Relaxed crystal structures

ZrTiCN (R3m), relaxed in r2SCAN:
{"group": "R3m", "cell": {"a": 3.168, "c": 15.477}, "sites": [["Ti", "3a", 0, 0, 0], ["Zr", "3a", 0, 0, 0.5017], ["C", "3a", 0, 0, 0.2569], ["N", "3a", 0, 0, 0.7469]]}

MgZr3N4 (Pm-3m), relaxed in PBEsol:
{"group": "Pm-3m", "cell": {"a": 4.511}, "sites": [["Mg", "1a", 0, 0, 0], ["Zr", "3c", 0, 0.5, 0.5], ["N", "1b", 0.5, 0.5, 0.5], ["N", "3d", 0.5, 0, 0]]}

ScZr3CN3 (Pm-3m), relaxed in r2SCAN:
{"group": "Pm-3m", "cell": {"a": 4.598}, "sites": [["Sc", "1a", 0, 0, 0], ["Zr", "3c", 0, 0.5, 0.5], ["C", "1b", 0.5, 0.5, 0.5], ["N", "3d", 0.5, 0, 0]]}

Zr2BS (P63/mmc), relaxed in PBEsol:
{"group": "P6_3/mmc", "cell": {"a": 3.481, "c": 12.186}, "sites": [["Zr", "4f", "1/3", "2/3", 0.1066], ["S", "2d", "1/3", "2/3", 0.75], ["B", "2a", 0, 0, 0]]}

ScZrN2 (P63/mmc), relaxed in PBEsol:
{"group": "P6_3/mmc", "cell": {"a": 3.176, "c": 20.973}, "sites": [["Zr", "2c", "1/3", "2/3", 0.25], ["Zr", "2a", 0, 0, 0], ["Sc", "4f", "1/3", "2/3", 0.6263], ["N", "4e", 0, 0, 0.1844], ["N", "4f", "1/3", "2/3", 0.0612]]}

Zr2CN (P63/mmc), relaxed in PBEsol:
{"group": "P6_3/mmc", "cell": {"a": 3.25, "c": 21.462}, "sites": [["Zr", "2c", "1/3", "2/3", 0.25], ["Zr", "2a", 0, 0, 0], ["Zr", "4f", "1/3", "2/3", 0.6257], ["N", "4e", 0, 0, 0.1867], ["C", "4f", "1/3", "2/3", 0.0639]]}

ScZrN2 (P42/mmc), relaxed in r2SCAN:
{"group": "P4_2/mmc", "cell": {"a": 4.537, "c": 9.086}, "sites": [["Sc", "2e", 0, 0, 0.25], ["Sc", "2c", 0, 0.5, 0], ["Zr", "2f", 0.5, 0.5, 0.25], ["Zr", "2d", 0, 0.5, 0.5], ["N", "2a", 0, 0, 0], ["N", "2b", 0.5, 0.5, 0], ["N", "4i", 0, 0.5, 0.2489]]}

ScZrN2 (P63/mmc), relaxed in r2SCAN:
{"group": "P6_3/mmc", "cell": {"a": 3.177, "c": 10.713}, "sites": [["Sc", "2a", 0, 0, 0], ["Zr", "2d", "1/3", "2/3", 0.75], ["N", "4f", "1/3", "2/3", 0.1204]]}
